Relaxed surfaces of BaNiO3 (P63/mmc)

Miller indices refer to the conventional cell with roughly a = 5.6 Å, c = 4.8 Å. A slab's termination, or an adsorbate's site, needn't be the most stable one. Unless it was free, the lattice is the bulk crystal's, which may come from another functional.

A (10-10) slab (6 Ba, 6 Ni and 18 O atoms), relaxed in r2SCAN+rVV10+U:
30
Lattice="4.7584 0 0 0 5.6168 0 0 0 28.7714" pbc="T T F"
Ba 1.19 0 8.089
O 1.19 2.808 8.074
O 3.569 1.539 8.793
O 3.569 4.078 8.793
Ni 2.386 2.808 9.483
Ni 4.752 2.808 9.483
O 1.19 1.555 10.212
O 1.19 4.062 10.212
O 3.569 2.808 10.946
Ba 3.569 0 11.174
Ba 1.19 2.808 12.743
O 1.19 0 12.946
O 3.569 1.247 13.673
O 3.569 4.369 13.673
Ni 0 0 14.386
Ni 2.379 0 14.386
O 1.19 1.247 15.098
O 1.19 4.369 15.098
O 3.569 0 15.826
Ba 3.569 2.808 16.028
Ba 1.19 0 17.598
O 1.19 2.808 17.826
O 3.569 1.555 18.559
O 3.569 4.062 18.559
Ni 0.007 2.808 19.289
Ni 2.372 2.808 19.289
O 1.19 1.539 19.979
O 1.19 4.078 19.979
Ba 3.569 0 20.683
O 3.569 2.808 20.697
